Relaxed crystal structures

YSbSe3 (P21/m), relaxed in r2SCAN+rVV10:
{"group": "P2_1/m", "cell": {"a": 7.237, "b": 4.044, "c": 9.69, "beta": 90.37}, "sites": [["Y", "2e", 0.0745, 0.25, 0.1839], ["Sb", "2e", 0.4128, 0.25, 0.7979], ["Se", "2e", 0.1, 0.25, 0.6569], ["Se", "2e", 0.4211, 0.25, 0.3424], ["Se", "2e", 0.7718, 0.25, 0.9921]]}

YSbSe3 (Pnma), relaxed in r2SCAN+rVV10:
{"group": "Pnma", "cell": {"a": 11.569, "b": 3.925, "c": 11.431}, "sites": [["Sb", "4c", 0.533, 0.25, 0.2048], ["Y", "4c", 0.686, 0.75, 0.5038], ["Se", "4c", 0.6275, 0.75, 0.0561], ["Se", "4c", 0.726, 0.25, 0.3201], ["Se", "4c", 0.4617, 0.75, 0.3781]]}
